Relaxed crystal structures

Mg2RuO4 (P4122), relaxed in r2SCAN:
{"group": "P4_122", "cell": {"a": 6.006, "c": 8.396}, "sites": [["Mg", "4a", 0, 0.2555, 0], ["Mg", "4c", 0.2374, 0.2374, 0.375], ["Ru", "4b", 0.5, 0.2623, 0], ["O", "8d", 0.0352, 0.2616, 0.7546], ["O", "8d", 0.2539, 0.4932, 0.993]]}

K3RuO3 (P42/mnm), relaxed in r2SCAN:
{"group": "P4_2/mnm", "cell": {"a": 9.876, "c": 5.672}, "sites": [["Ru", "4f", 0.1118, 0.1118, 0], ["O", "4g", 0.0882, 0.9118, 0], ["O", "8i", 0.305, 0.1031, 0], ["K", "4d", 0, 0.5, 0.25], ["K", "4f", 0.3639, 0.3639, 0], ["K", "4g", 0.2639, 0.7361, 0]]}

K4RuO4 (I4/m), relaxed in r2SCAN:
{"group": "I4/m", "cell": {"a": 7.964, "c": 5.327}, "sites": [["Ru", "2a", 0, 0, 0], ["K", "8h", 0.1973, 0.4014, 0], ["O", "8h", 0.2317, 0.0757, 0]]}

RbRuO2 (Cmcm), relaxed in r2SCAN:
{"group": "Cmcm", "cell": {"a": 4.978, "b": 12.231, "c": 5.713}, "sites": [["Ru", "4c", 0, 0.0039, 0.25], ["Rb", "4c", 0, 0.3083, 0.25], ["O", "8f", 0, 0.1087, -0.0055]]}

K2RuO2 (P-42m), relaxed in r2SCAN:
{"group": "P-42m", "cell": {"a": 6.07, "c": 6.973}, "sites": [["K", "2e", 0.5, 0, 0], ["K", "2f", 0.5, 0, 0.5], ["Ru", "2g", 0, 0, 0.1612], ["O", "4n", 0.1941, 0.1941, 0.2644]]}

K2RuO2 (I4/mmm), relaxed in r2SCAN:
{"group": "I4/mmm", "cell": {"a": 4.155, "c": 12.638}, "sites": [["Ru", "2a", 0, 0, 0], ["O", "4e", 0, 0, 0.1391], ["K", "4e", 0, 0, 0.3567]]}

Nd4Ru2O9 (P-4), relaxed in r2SCAN:
{"group": "P-4", "cell": {"a": 8.57, "c": 5.942}, "sites": [["Nd", "4h", 0.1547, 0.1646, 0.2252], ["Nd", "4h", 0.3373, 0.3412, 0.7237], ["Ru", "2g", 0, 0.5, 0.0649], ["Ru", "2g", 0, 0.5, 0.6042], ["O", "1a", 0, 0, 0], ["O", "1d", 0.5, 0.5, 0.5], ["O", "4h", 0.0803, 0.2733, 0.5872], ["O", "4h", 0.0857, 0.7052, 0.1032], ["O", "4h", 0.2063, 0.5855, 0.6101], ["O", "4h", 0.2239, 0.4202, 0.0848]]}

Pr3Ru2O8 (P4/mmm), relaxed in r2SCAN:
{"group": "P4/mmm", "cell": {"a": 5.628, "c": 5.911}, "sites": [["Pr", "1c", 0.5, 0.5, 0], ["Pr", "2e", 0, 0.5, 0.5], ["Ru", "2g", 0, 0, 0.207], ["O", "8r", 0.2416, 0.2416, 0.2499]]}

Pr8Ru4O19 (P-4), relaxed in r2SCAN:
{"group": "P-4", "cell": {"a": 8.762, "c": 5.891}, "sites": [["Pr", "4h", 0.147, 0.1473, 0.2465], ["Pr", "4h", 0.3383, 0.3426, 0.7296], ["Ru", "2g", 0, 0.5, 0.0946], ["Ru", "2g", 0, 0.5, 0.5894], ["O", "1a", 0, 0, 0], ["O", "1b", 0, 0, 0.5], ["O", "1d", 0.5, 0.5, 0.5], ["O", "4h", 0.0882, 0.2978, 0.5965], ["O", "4h", 0.0816, 0.7034, 0.1076], ["O", "4h", 0.2015, 0.5883, 0.6049], ["O", "4h", 0.2134, 0.4239, 0.0895]]}

Pr2RuO5 (P4/n), relaxed in r2SCAN:
{"group": "P4/n", "origin": 1, "cell": {"a": 8.802, "c": 5.869}, "sites": [["Pr", "8g", 0.1429, 0.1525, 0.2506], ["Ru", "2c", 0, 0.5, 0.0421], ["Ru", "2c", 0, 0.5, 0.6625], ["O", "2a", 0, 0, 0], ["O", "2b", 0, 0, 0.5], ["O", "8g", 0.0857, 0.3029, 0.61], ["O", "8g", 0.0853, 0.6965, 0.1007]]}

Ac8Ru4O19 (P-4), relaxed in r2SCAN:
{"group": "P-4", "cell": {"a": 9.025, "c": 6.228}, "sites": [["Ac", "4h", 0.1499, 0.1478, 0.2465], ["Ac", "4h", 0.3375, 0.3423, 0.7321], ["Ru", "2g", 0, 0.5, 0.0958], ["Ru", "2g", 0, 0.5, 0.5726], ["O", "1a", 0, 0, 0], ["O", "1b", 0, 0, 0.5], ["O", "1d", 0.5, 0.5, 0.5], ["O", "4h", 0.0858, 0.3032, 0.5899], ["O", "4h", 0.0792, 0.6986, 0.1042], ["O", "4h", 0.1968, 0.5847, 0.5909], ["O", "4h", 0.2068, 0.4256, 0.0861]]}

Ac8Ru4O19 (P-4), relaxed in PBEsol:
{"group": "P-4", "cell": {"a": 8.947, "c": 6.143}, "sites": [["Ac", "4h", 0.1496, 0.1491, 0.2467], ["Ac", "4h", 0.3385, 0.3417, 0.7329], ["Ru", "2g", 0, 0.5, 0.0912], ["Ru", "2g", 0, 0.5, 0.5831], ["O", "1a", 0, 0, 0], ["O", "1b", 0, 0, 0.5], ["O", "1d", 0.5, 0.5, 0.5], ["O", "4h", 0.0852, 0.3016, 0.5922], ["O", "4h", 0.0792, 0.6998, 0.1032], ["O", "4h", 0.1985, 0.5841, 0.5936], ["O", "4h", 0.2076, 0.4259, 0.0853]]}
